Relaxed structures from a DFT study of gaseous FeBr(CO)3; name: bromotricarbonyliron

They can include metastable forms and fragments. An ion may have rearranged or come apart. Learned potentials proposed many of the starting structures.

The neutral form of FeBr(CO)3 (1 Br, 3 C, 1 Fe and 3 O atoms, doublet), relaxed in ωB97X-D3(BJ):
8
pbc="F F F"
Fe -0.09 0.039 -0.185
Br -1.092 0.48 -2.277
C 1.152 -0.981 -1.134
O 1.887 -1.59 -1.736
C -1.433 1.105 0.552
O -2.256 1.753 0.97
C 0.673 -0.297 1.402
O 1.157 -0.51 2.41

The cation of FeBr(CO)3 (1 Br, 3 C, 1 Fe and 3 O atoms, charge +1, quintet), relaxed in ωB97X-D3(BJ):
8
pbc="F F F"
Fe -0.16 -0.03 0.399
Br -0.744 -1.692 1.791
C 0.519 -1.106 -1.344
O 0.841 -1.769 -2.182
C -1.895 0.975 -0.402
O -2.864 1.398 -0.754
C 1.675 0.916 1.035
O 2.629 1.307 1.458

The anion of FeBr(CO)3 (1 Br, 3 C, 1 Fe and 3 O atoms, charge -1, triplet), relaxed in ωB97X-D3(BJ):
8
pbc="F F F"
Fe 0.002 -0.516 0.283
Br 0.007 -2.624 1.423
C -0.984 0.861 0.964
O -1.593 1.756 1.359
C 1.582 0.369 0.052
O 2.558 0.959 -0.115
C -0.6 -0.447 -1.44
O -0.972 -0.358 -2.527
